Relaxed structures from a DFT study of Ir on Al's site in Al2O3 (R-3c)

They can include metastable forms and reference structures, such as a clean host or a free molecule. Learned potentials proposed many of the starting structures, and made any amorphous part.

A periodic cell (Al75IrO114, charge +1, net moment 1 μB), relaxed in HSE06:
190
Lattice="4.7596 10.9917 -4.3321 7.1393 -9.6178 -4.3321 -11.8989 -1.374 -4.3321" pbc="T T T"
Al 0.003 0.001 -11.092
Al 0.01 -2.76 -10.603
Al -2.375 1.388 -10.603
Al 2.382 1.373 -10.591
O -3.117 -5.385 -9.75
O -3.114 -2.867 -9.763
O -0.72 -1.264 -9.763
O -3.305 0.008 -9.763
O 1.462 -0.007 -9.75
O -0.923 4.119 -9.75
O -0.928 -4.122 -9.747
O 1.651 -2.862 -9.749
O 4.033 -1.264 -9.748
O 6.217 0 -9.75
O -0.727 1.257 -9.747
O 4.03 1.26 -9.747
O -3.107 2.86 -9.749
O 1.65 2.853 -9.747
O -3.11 5.383 -9.75
Al -2.38 -1.375 -9.042
Al -4.773 -5.501 -8.908
Al 0.002 -5.498 -8.908
Al 2.39 -1.384 -8.908
Al 7.138 -1.376 -8.912
Al 4.76 2.746 -8.905
Al -4.757 2.762 -8.908
Al 0 2.75 -8.908
Al -2.391 6.867 -8.904
Al -4.759 -8.244 -8.424
Al -2.395 -4.164 -8.449
Al 2.388 -4.128 -8.431
Al -4.788 0.034 -8.449
Al 0.043 0.007 -8.449
Al 4.758 0 -8.424
Al 9.519 0 -8.433
Al -2.379 4.131 -8.431
Al 2.38 4.107 -8.422
Al -4.759 8.245 -8.425
O -3.837 -9.617 -7.583
O -6.41 -8.355 -7.583
O -1.655 -8.357 -7.58
O -4.032 -6.756 -7.581
O 0.725 -6.759 -7.58
O -6.216 -5.494 -7.584
O -1.459 -5.499 -7.582
O 3.304 -5.497 -7.583
O -4.03 -4.23 -7.579
O 0.739 -4.246 -7.586
O 5.488 -4.233 -7.584
O -1.606 -2.665 -7.626
O -6.427 -2.64 -7.586
O 3.106 -2.637 -7.584
O 7.866 -2.636 -7.587
O -3.884 -1.4 -7.625
O 0.917 -1.376 -7.579
O 5.68 -1.374 -7.583
O 10.441 -1.374 -7.585
O -6.413 -0.11 -7.581
O -1.65 -0.059 -7.625
O 3.107 -0.114 -7.581
O 7.869 -0.112 -7.585
O -4.028 1.482 -7.579
O 0.731 1.486 -7.581
O 5.487 1.485 -7.583
O 10.247 1.485 -7.585
O -6.215 2.747 -7.581
O 3.304 2.744 -7.58
O 8.063 2.749 -7.587
O -1.453 2.763 -7.586
O -4.03 4.008 -7.584
O 0.731 4.007 -7.58
O 5.489 4.008 -7.58
O -6.411 5.606 -7.583
O -1.652 5.61 -7.583
O 3.112 5.601 -7.581
O -3.838 6.869 -7.584
O 0.923 6.863 -7.575
O -6.411 8.129 -7.587
O -1.658 8.132 -7.58
O -4.033 9.73 -7.58
Al 9.518 -2.752 -6.76
Al 7.136 1.376 -6.76
Al -7.141 -6.867 -6.744
Al -2.382 -6.875 -6.737
Al 2.377 -6.867 -6.737
Al -4.82 -2.789 -6.731
Al 0.065 -2.78 -6.731
Al 4.757 -2.751 -6.744
Al -7.143 1.377 -6.737
Al -2.385 1.446 -6.731
Al 2.384 1.375 -6.737
Al -4.757 5.495 -6.744
Al -0.002 5.492 -6.737
Al 4.762 5.49 -6.735
Al -2.386 9.617 -6.735
Al -4.757 -5.51 -6.256
Al -0.001 -5.509 -6.258
Al 4.758 -5.496 -6.258
Al -7.15 -1.368 -6.258
Ir -2.38 -1.374 -6.324
Al 2.39 -1.365 -6.256
Al 7.124 -1.377 -6.271
Al -9.522 2.746 -6.259
Al -4.773 2.752 -6.256
Al 0.01 2.753 -6.258
Al 4.759 2.75 -6.259
Al -2.379 6.868 -6.258
Al 7.14 6.871 -6.258
Al 2.379 -9.615 -6.248
Al 2.377 6.868 -6.248
O 4.032 -9.731 -5.42
O 1.649 -8.132 -5.413
O 6.41 -8.133 -5.417
O -0.924 -6.873 -5.414
O 3.836 -6.869 -5.418
O -3.107 -5.62 -5.412
O 1.649 -5.609 -5.416
O 6.408 -5.61 -5.416
O -5.498 -4.021 -5.415
O -0.723 -4.001 -5.424
O 4.032 -4.011 -5.418
O -3.327 -2.823 -5.385
O 1.471 -2.751 -5.415
O -8.062 -2.746 -5.416
O 6.215 -2.748 -5.417
O -10.247 -1.485 -5.414
O -5.483 -1.496 -5.424
O -0.652 -1.47 -5.385
O 4.033 -1.486 -5.418
O -7.87 0.114 -5.414
O 1.66 0.119 -5.412
O 6.414 0.116 -5.415
O -3.161 0.17 -5.385
O -10.443 1.375 -5.415
O -5.693 1.378 -5.412
O -0.934 1.374 -5.424
O 3.842 1.376 -5.415
O -7.873 2.639 -5.415
O -3.113 2.65 -5.415
O 1.654 2.636 -5.414
O 6.414 2.643 -5.418
O -5.49 4.235 -5.418
O -0.727 4.232 -5.416
O 4.032 4.234 -5.415
O -3.303 5.497 -5.418
O 1.458 5.494 -5.414
O 6.216 5.499 -5.416
O -0.729 6.756 -5.418
O 4.03 6.758 -5.417
O 1.65 8.357 -5.42
O 6.412 8.355 -5.418
O 3.836 9.616 -5.42
Al 4.758 -8.242 -4.58
Al 2.387 -4.131 -4.572
Al -9.521 0 -4.573
Al 4.757 -0.001 -4.576
Al -2.377 4.132 -4.572
Al 2.381 4.123 -4.573
Al 4.761 8.243 -4.58
Al -2.358 -4.163 -4.548
Al -4.806 0.001 -4.548
Al 0.024 0.039 -4.548
Al 2.378 -6.871 -4.092
Al -4.776 -2.759 -4.065
Al 0.017 -2.757 -4.065
Al 4.75 -2.753 -4.099
Al -7.152 1.38 -4.09
Al -2.382 1.393 -4.065
Al 2.392 1.381 -4.09
Al 0.001 5.494 -4.092
Al 4.759 5.494 -4.092
O 3.109 -5.385 -3.251
O -1.648 -2.861 -3.258
O 3.106 -2.862 -3.251
O -4.033 -1.265 -3.258
O -1.458 0.003 -3.258
O 3.109 5.383 -3.251
O 0.925 -4.129 -3.248
O 0.734 -1.258 -3.243
O -6.225 0 -3.249
O 3.303 0.003 -3.248
O -4.038 1.264 -3.243
O 0.732 1.268 -3.249
O -1.647 2.865 -3.248
O 3.11 2.863 -3.248
O 0.923 4.123 -3.248
Al -2.38 -1.374 -2.411
Al 2.384 -1.374 -2.405
Al 0.003 2.753 -2.403
Al 0.002 -0.002 -1.916

A periodic cell (Al75IrO114), relaxed in HSE06:
190
Lattice="4.7596 10.9917 -4.3321 7.1393 -9.6178 -4.3321 -11.8989 -1.374 -4.3321" pbc="T T T"
Al 0.026 0.002 -11.059
Al 0.003 -2.762 -10.575
Al -2.369 1.384 -10.575
Al 2.386 1.38 -10.588
O -3.108 -2.864 -9.752
O -0.725 -1.26 -9.752
O 4.028 -1.262 -9.75
O -3.305 0.002 -9.752
O -3.11 -5.39 -9.747
O -0.917 -4.137 -9.726
O 1.654 -2.863 -9.745
O 1.463 0.002 -9.747
O 6.214 0.002 -9.75
O -0.718 1.274 -9.726
O 4.031 1.263 -9.745
O -3.107 2.863 -9.745
O 1.655 2.863 -9.745
O -0.92 4.127 -9.744
O -3.107 5.384 -9.748
Al -4.76 -5.495 -8.904
Al 0.004 -5.503 -8.9
Al -2.38 -1.374 -8.921
Al 2.38 -1.375 -8.904
Al 7.107 -1.384 -8.891
Al -4.758 2.748 -8.904
Al 0.004 2.754 -8.9
Al 4.757 2.751 -8.902
Al -2.379 6.869 -8.906
Ir 9.519 0 -8.509
Al -4.753 -8.241 -8.419
Al -2.374 -4.124 -8.42
Al 2.378 -4.124 -8.424
Al -4.764 -0.004 -8.42
Al -0.001 0.006 -8.42
Al 4.754 0.004 -8.419
Al -2.377 4.121 -8.424
Al 2.38 4.122 -8.425
Al -4.756 8.244 -8.425
O -3.822 -9.61 -7.577
O -1.645 -8.354 -7.579
O -6.407 -8.322 -7.583
O -4.028 -6.755 -7.581
O 0.729 -6.759 -7.581
O -6.215 -5.489 -7.581
O -1.457 -5.499 -7.576
O 3.303 -5.494 -7.583
O -4.028 -4.233 -7.583
O 0.731 -4.236 -7.579
O 5.487 -4.236 -7.581
O -6.414 -2.637 -7.579
O -1.65 -2.635 -7.586
O 3.102 -2.638 -7.581
O 7.864 -2.636 -7.585
O -3.836 -1.376 -7.586
O 0.921 -1.373 -7.583
O 5.651 -1.388 -7.583
O -6.414 -0.111 -7.576
O -1.653 -0.112 -7.586
O 3.105 -0.111 -7.581
O -4.031 1.484 -7.583
O 0.732 1.488 -7.576
O 5.475 1.495 -7.577
O -6.215 2.744 -7.581
O -1.456 2.751 -7.579
O 3.298 2.752 -7.579
O 8.064 2.751 -7.585
O -4.026 4.005 -7.581
O 0.73 4.011 -7.581
O 5.489 4.012 -7.581
O -6.383 5.588 -7.583
O -1.653 5.607 -7.582
O 3.114 5.605 -7.584
O -3.834 6.869 -7.581
O 0.922 6.859 -7.595
O -6.409 8.128 -7.585
O -1.649 8.13 -7.582
O -4.029 9.729 -7.581
O 10.507 -1.477 -7.539
O 7.746 -0.117 -7.539
O 10.305 1.594 -7.539
Al -7.138 -6.859 -6.738
Al -2.378 -6.869 -6.738
Al 2.381 -6.865 -6.74
Al 4.75 -2.753 -6.738
Al 9.508 -2.771 -6.726
Al -4.761 -2.748 -6.744
Al 0.001 -2.749 -6.744
Al -7.14 1.372 -6.738
Al -2.379 1.375 -6.744
Al 2.379 1.375 -6.738
Al 7.125 1.395 -6.726
Al -4.75 5.489 -6.738
Al -0.004 5.494 -6.741
Al 4.768 5.495 -6.738
Al -2.384 9.611 -6.738
Al 2.347 -9.607 -6.28
Al -4.758 -5.495 -6.258
Al 0.001 -5.497 -6.257
Al 4.76 -5.492 -6.259
Al -7.14 -1.374 -6.257
Al -2.38 -1.374 -6.27
Al 2.378 -1.373 -6.258
Al -9.516 2.74 -6.256
Al -4.759 2.746 -6.258
Al 0.001 2.749 -6.257
Al 4.752 2.75 -6.256
Al 2.388 6.836 -6.28
Al -2.383 6.868 -6.259
Al 7.143 6.868 -6.259
Al 7.126 -1.37 -6.243
O 4.015 -9.647 -5.491
O 1.588 8.3 -5.491
O 3.917 9.591 -5.491
O 1.643 -8.126 -5.419
O 6.414 -8.13 -5.418
O -0.922 -6.869 -5.412
O 3.835 -6.857 -5.415
O -3.107 -5.608 -5.418
O 1.65 -5.606 -5.415
O 6.413 -5.605 -5.418
O -5.488 -4.01 -5.417
O -0.727 -4.011 -5.421
O 4.03 -4.009 -5.416
O -8.059 -2.748 -5.415
O -3.302 -2.748 -5.423
O 1.457 -2.749 -5.417
O 6.214 -2.749 -5.413
O -10.238 -1.482 -5.419
O -5.489 -1.487 -5.421
O -0.729 -1.487 -5.423
O 4.025 -1.487 -5.412
O -7.867 0.111 -5.412
O -3.108 0.112 -5.423
O 1.651 0.113 -5.418
O 6.395 0.115 -5.394
O -10.44 1.373 -5.413
O -5.683 1.373 -5.418
O -0.923 1.375 -5.421
O 3.833 1.375 -5.413
O -7.867 2.631 -5.413
O -3.108 2.636 -5.417
O 1.65 2.636 -5.412
O 6.407 2.64 -5.415
O -5.485 4.229 -5.412
O -0.73 4.232 -5.415
O 4.03 4.233 -5.413
O -3.303 5.494 -5.416
O 1.456 5.485 -5.419
O 6.218 5.493 -5.418
O -0.739 6.749 -5.415
O 4.031 6.754 -5.418
O 6.424 8.351 -5.415
Al 4.767 -8.211 -4.559
Al -2.379 -4.121 -4.588
Al 2.381 -4.121 -4.573
Al -9.515 0.001 -4.57
Al -4.759 -0.001 -4.588
Al -0.001 0 -4.588
Al 4.752 0 -4.567
Al -2.38 4.122 -4.574
Al 2.379 4.118 -4.57
Al 4.785 8.221 -4.559
Al 2.379 -6.867 -4.093
Al -4.762 -2.754 -4.099
Al 0.007 -2.748 -4.099
Al 4.759 -2.746 -4.092
Al -7.139 1.374 -4.093
Al -2.383 1.379 -4.099
Al 2.38 1.374 -4.093
Al -0.001 5.493 -4.093
Al 4.759 5.489 -4.087
O -1.651 -2.866 -3.27
O 3.11 -2.861 -3.25
O -4.036 -1.259 -3.27
O 0.739 -1.257 -3.263
O -6.222 -0.003 -3.252
O -1.452 0.003 -3.27
O -4.04 1.268 -3.263
O 0.729 1.268 -3.252
O -1.653 2.859 -3.25
O 3.107 -5.381 -3.249
O 0.923 -4.12 -3.25
O 3.302 0 -3.249
O 3.108 2.854 -3.247
O 0.921 4.121 -3.249
O 3.108 5.367 -3.245
Al -2.38 -1.374 -2.472
Al 2.384 -1.377 -2.408
Al -0.003 2.755 -2.406
Al 0.026 0.023 -1.948

A periodic cell (Al75IrO114), relaxed in HSE06:
190
Lattice="4.7596 10.9917 -4.3321 7.1393 -9.6178 -4.3321 -11.8989 -1.374 -4.3321" pbc="T T T"
Al 0.001 0.001 -11.078
Al 0 -2.748 -10.604
Al -2.38 1.372 -10.592
Al 2.38 1.374 -10.59
O -3.109 -5.384 -9.751
O -0.923 -4.122 -9.757
O -3.11 -2.861 -9.754
O 1.651 -2.861 -9.757
O -0.728 -1.262 -9.757
O 4.03 -1.261 -9.752
O -3.303 -0.001 -9.752
O 1.457 0.001 -9.754
O -0.728 1.262 -9.751
O 6.212 0.001 -9.747
O 4.03 1.261 -9.746
O -3.105 2.855 -9.745
O 1.649 2.857 -9.749
O -0.923 4.12 -9.75
O -3.106 5.381 -9.747
Al -4.759 -5.497 -8.907
Al 0 -5.495 -8.921
Al -2.379 -1.375 -8.921
Al 2.379 -1.374 -8.921
Al 7.131 -1.374 -8.901
Al -4.756 2.741 -8.901
Al -0.001 2.748 -8.907
Al 4.758 2.744 -8.903
Al -2.38 6.868 -8.905
Al -4.757 -8.245 -8.426
Al -2.383 -4.128 -8.433
Al 2.387 -4.122 -8.433
Al -4.76 0 -8.426
Al -0.004 0.005 -8.433
Al 4.76 0 -8.427
Al 9.514 -0.004 -8.422
Al -2.382 4.12 -8.426
Al 2.378 4.119 -8.427
Al -4.761 8.25 -8.422
O -3.836 -9.615 -7.58
O -6.406 -8.361 -7.583
O -1.651 -8.355 -7.583
O -4.033 -6.759 -7.584
O 0.734 -6.761 -7.586
O -6.214 -5.497 -7.582
O -1.458 -5.508 -7.597
O 3.303 -5.494 -7.584
O -4.029 -4.236 -7.584
O 0.729 -4.24 -7.604
O 5.49 -4.235 -7.584
O -6.409 -2.637 -7.583
O -1.656 -2.633 -7.604
O 3.119 -2.631 -7.597
O 7.864 -2.637 -7.58
O -3.843 -1.378 -7.586
O 0.928 -1.371 -7.604
O 5.681 -1.374 -7.583
O 10.442 -1.376 -7.587
O -6.405 -0.11 -7.58
O -1.661 -0.106 -7.597
O 3.108 -0.106 -7.586
O 7.865 -0.111 -7.577
O -4.031 1.485 -7.583
O 0.726 1.485 -7.584
O 5.487 1.48 -7.58
O 10.247 1.483 -7.585
O -6.216 2.744 -7.577
O -1.457 2.749 -7.584
O 3.301 2.747 -7.583
O 8.063 2.744 -7.582
O -4.028 4.007 -7.58
O 0.727 4.007 -7.582
O 5.487 3.993 -7.578
O -6.409 5.609 -7.587
O -1.658 5.606 -7.583
O 3.104 5.608 -7.587
O -3.839 6.871 -7.585
O 0.891 6.856 -7.584
O -6.412 8.132 -7.587
O -1.655 8.132 -7.582
O -4.028 9.731 -7.577
Al 0 -2.748 -6.806
Al -7.13 -6.877 -6.74
Al -2.384 -6.872 -6.742
Al 2.388 -6.871 -6.739
Al -4.764 -2.755 -6.739
Al 4.763 -2.751 -6.742
Al 9.518 -2.748 -6.746
Al -7.138 1.374 -6.739
Al -2.379 1.378 -6.742
Al 2.376 1.381 -6.739
Al 7.139 1.372 -6.739
Al -4.759 5.494 -6.746
Al -0.01 5.491 -6.74
Al 4.748 5.472 -6.728
Al -2.381 9.619 -6.739
Al 2.372 -9.616 -6.258
Al -4.763 -5.498 -6.261
Al 0.007 -5.53 -6.282
Al 4.763 -5.498 -6.261
Al -7.134 -1.368 -6.258
Al -2.413 -1.364 -6.282
Al 2.406 -1.351 -6.282
Al 7.138 -1.374 -6.258
Al -9.518 2.749 -6.26
Al -4.759 2.747 -6.258
Al 4.762 2.74 -6.258
Al 0 2.752 -6.261
Al -2.381 6.87 -6.26
Al 2.366 6.874 -6.245
Al 7.143 6.855 -6.244
O -0.792 -4.066 -5.493
O 1.537 -2.775 -5.493
O -0.745 -1.403 -5.493
O 4.026 -9.726 -5.416
O 1.65 -8.133 -5.415
O 6.412 -8.129 -5.415
O -0.924 -6.881 -5.421
O 3.838 -6.873 -5.42
O -3.119 -5.617 -5.417
O 1.651 -5.612 -5.42
O 6.412 -5.608 -5.418
O -5.491 -4.01 -5.42
O 4.044 -4.015 -5.417
O -8.056 -2.746 -5.416
O -3.306 -2.746 -5.42
O 6.22 -2.749 -5.417
O -10.237 -1.474 -5.396
O -5.488 -1.485 -5.415
O 4.041 -1.482 -5.421
O -7.865 0.115 -5.415
O -3.117 0.118 -5.421
O 1.655 0.113 -5.42
O 6.412 0.111 -5.414
O -10.439 1.379 -5.413
O -5.682 1.375 -5.414
O -0.925 1.387 -5.417
O 3.838 1.373 -5.415
O -7.867 2.635 -5.419
O -3.11 2.638 -5.417
O 1.653 2.638 -5.42
O 6.412 2.631 -5.415
O -5.487 4.233 -5.422
O -0.73 4.235 -5.418
O 4.03 4.227 -5.416
O -3.303 5.495 -5.419
O 1.454 5.495 -5.415
O 6.222 5.48 -5.396
O -0.735 6.757 -5.413
O 4.031 6.753 -5.421
O 1.635 8.359 -5.396
O 6.415 8.357 -5.421
O 3.834 9.62 -5.421
Al 4.761 -8.244 -4.573
Al -2.412 -4.132 -4.561
Al 2.405 -4.145 -4.561
Al -9.515 0.006 -4.569
Al -4.762 0.003 -4.571
Al 0.007 0.033 -4.561
Al 4.764 0.001 -4.571
Al -2.379 4.122 -4.575
Al 2.379 4.123 -4.573
Al 4.76 8.243 -4.59
Ir 0 -2.748 -4.179
Al 2.379 -6.877 -4.089
Al -4.766 -2.744 -4.089
Al 4.763 -2.748 -4.095
Al -7.139 1.374 -4.094
Al -2.381 1.377 -4.095
Al 2.386 1.377 -4.089
Al -0.001 5.498 -4.093
Al 4.766 5.494 -4.09
O 3.136 -5.404 -3.252
O 3.111 -2.864 -3.255
O -1.455 0.003 -3.255
O -4.031 1.264 -3.251
O 0.733 1.295 -3.252
O -1.652 2.863 -3.25
O 3.111 2.863 -3.25
O 0.924 4.128 -3.25
O 3.111 5.384 -3.253
O 0.987 -4.226 -3.209
O -1.773 -2.865 -3.209
O -4.045 -1.253 -3.246
O 0.786 -1.154 -3.209
O -6.222 0.003 -3.248
O 3.317 0.007 -3.246
Al -2.395 -1.353 -2.396
Al 2.406 -1.372 -2.396
Al 0.001 2.759 -2.408
Al 0.011 0.01 -1.912

A periodic cell (Al75IrO114, charge -1, net moment 1 μB), relaxed in HSE06:
190
Lattice="4.7596 10.9917 -4.3321 7.1393 -9.6178 -4.3321 -11.8989 -1.374 -4.3321" pbc="T T T"
Al 0.001 0.001 -11.08
Al -0.002 -2.749 -10.609
Al -2.378 1.372 -10.591
Al 2.382 1.379 -10.591
O -0.924 -4.123 -9.762
O 1.651 -2.862 -9.772
O -0.727 -1.26 -9.763
O 4.032 -1.248 -9.771
O 1.461 0.005 -9.765
O -0.726 1.263 -9.753
O -3.106 -5.384 -9.748
O -3.104 -2.858 -9.746
O -3.3 0.001 -9.747
O 6.208 0.006 -9.743
O 4.03 1.269 -9.747
O -3.103 2.852 -9.742
O 1.648 2.858 -9.747
O -0.922 4.12 -9.748
O -3.106 5.38 -9.75
Al -4.753 -5.493 -8.902
Al 0.005 -5.491 -8.919
Al -2.37 -1.375 -8.91
Al 2.382 -1.376 -8.937
Al 7.116 -1.374 -8.886
Al -4.757 2.74 -8.898
Al 0 2.746 -8.904
Al 4.759 2.752 -8.902
Al -2.383 6.867 -8.907
Al -4.756 -8.243 -8.425
Al -2.368 -4.12 -8.42
Al 2.387 -4.112 -8.432
Al -4.754 -0.003 -8.423
Al 0.001 -0.001 -8.433
Al 4.761 0.008 -8.432
Al 9.506 -0.01 -8.418
Al -2.386 4.114 -8.429
Al 2.373 4.127 -8.426
Al -4.765 8.251 -8.427
O 3.178 -2.614 -7.677
O -3.837 -9.611 -7.579
O -6.402 -8.362 -7.581
O -1.652 -8.353 -7.583
O -4.031 -6.758 -7.581
O 0.735 -6.766 -7.586
O -6.205 -5.494 -7.582
O -1.459 -5.515 -7.604
O 3.303 -5.489 -7.584
O 0.723 -4.253 -7.629
O -4.023 -4.234 -7.581
O 5.496 -4.241 -7.584
O -6.405 -2.637 -7.585
O -1.637 -2.631 -7.594
O 7.86 -2.64 -7.566
O -3.836 -1.378 -7.584
O 0.941 -1.364 -7.629
O 5.686 -1.365 -7.582
O 10.441 -1.377 -7.582
O -6.401 -0.108 -7.579
O -1.66 -0.101 -7.605
O 3.117 -0.092 -7.594
O 7.862 -0.103 -7.56
O -4.03 1.483 -7.579
O 0.728 1.481 -7.584
O 5.488 1.484 -7.578
O 10.245 1.484 -7.585
O -6.219 2.74 -7.575
O -1.46 2.744 -7.583
O 8.063 2.75 -7.58
O 3.299 2.75 -7.582
O -4.03 4.002 -7.582
O 0.721 3.995 -7.579
O 5.485 3.995 -7.575
O -6.412 5.608 -7.591
O -1.676 5.597 -7.581
O 3.093 5.6 -7.578
O 0.828 6.811 -7.588
O -3.843 6.872 -7.589
O -6.416 8.133 -7.591
O -1.66 8.13 -7.585
O -4.028 9.735 -7.579
Al 4.769 -2.752 -6.751
Al -7.125 -6.873 -6.744
Al -2.383 -6.866 -6.737
Al 2.387 -6.867 -6.736
Al -4.76 -2.753 -6.734
Al 0.049 -2.75 -6.742
Al 9.518 -2.749 -6.739
Al -7.138 1.373 -6.738
Al -2.377 1.37 -6.738
Al 2.378 1.383 -6.738
Al 7.139 1.379 -6.735
Al -4.761 5.491 -6.749
Al -0.032 5.472 -6.739
Al 4.739 5.486 -6.731
Al -2.382 9.619 -6.743
Al 2.367 -9.612 -6.257
Al -4.756 -5.493 -6.253
Al 0.006 -5.522 -6.281
Al 4.764 -5.495 -6.256
Al -7.132 -1.37 -6.259
Al -2.39 -1.375 -6.274
Al 2.43 -1.347 -6.312
Al -4.759 2.744 -6.257
Al -0.001 2.741 -6.258
Al 4.762 2.747 -6.259
Al -9.517 2.75 -6.257
Al 7.145 6.843 -6.258
Al -2.387 6.87 -6.261
Al 7.144 -1.369 -6.25
Al 2.325 6.883 -6.235
O 1.663 -2.824 -5.691
O -0.782 -4.082 -5.494
O -0.735 -1.389 -5.504
O 4.02 -9.724 -5.413
O 1.651 -8.131 -5.412
O 6.412 -8.128 -5.412
O -0.924 -6.883 -5.423
O 3.842 -6.873 -5.421
O -3.114 -5.613 -5.412
O 1.653 -5.616 -5.421
O 6.417 -5.607 -5.415
O -5.5 -4.01 -5.426
O 4.061 -4.013 -5.418
O -8.056 -2.745 -5.418
O -3.313 -2.749 -5.421
O 6.229 -2.746 -5.416
O -10.235 -1.467 -5.381
O -5.492 -1.485 -5.415
O 4.06 -1.473 -5.435
O -7.864 0.116 -5.415
O -3.116 0.113 -5.42
O 1.667 0.113 -5.423
O 6.415 0.116 -5.408
O -10.437 1.381 -5.41
O -5.681 1.372 -5.413
O -0.922 1.381 -5.413
O 3.843 1.379 -5.414
O -7.864 2.635 -5.42
O -3.109 2.634 -5.415
O 1.654 2.639 -5.42
O 6.413 2.632 -5.413
O -5.485 4.229 -5.429
O -0.734 4.226 -5.417
O 4.027 4.227 -5.413
O -3.303 5.485 -5.432
O 1.441 5.49 -5.404
O 6.222 5.475 -5.382
O -0.75 6.753 -5.401
O 4.016 6.751 -5.419
O 6.418 8.356 -5.423
O 3.823 9.617 -5.419
O 1.608 8.359 -5.347
Al 4.758 -8.244 -4.573
Al 2.368 -4.096 -4.595
Al -9.514 0.008 -4.566
Al -4.763 -0.003 -4.569
Al 0.015 0.003 -4.558
Al 4.766 0.002 -4.571
Al -2.383 4.12 -4.573
Al 2.377 4.122 -4.57
Al 4.755 8.24 -4.603
Al -2.38 -4.111 -4.542
Al 2.381 -6.856 -4.086
Al -4.759 -2.759 -4.08
Al 4.765 -2.751 -4.103
Ir 0.021 -2.743 -4.125
Al -7.14 1.377 -4.094
Al -2.377 1.37 -4.092
Al 2.382 1.373 -4.089
Al 0 5.499 -4.091
Al 4.765 5.493 -4.094
O 3.155 -5.404 -3.254
O 3.115 -2.855 -3.267
O -4.032 1.267 -3.25
O 0.731 1.311 -3.254
O 3.11 5.383 -3.25
O 1.019 -4.255 -3.184
O -1.957 -2.887 -3.168
O -4.071 -1.243 -3.24
O 0.807 -1.111 -3.183
O -6.23 0.008 -3.247
O -1.46 0.003 -3.247
O 3.325 0.012 -3.246
O -1.654 2.862 -3.248
O 3.11 2.862 -3.249
O 0.924 4.129 -3.247
Al -2.41 -1.36 -2.397
Al 2.407 -1.373 -2.4
Al 0 2.759 -2.408
Al 0.012 0.008 -1.911
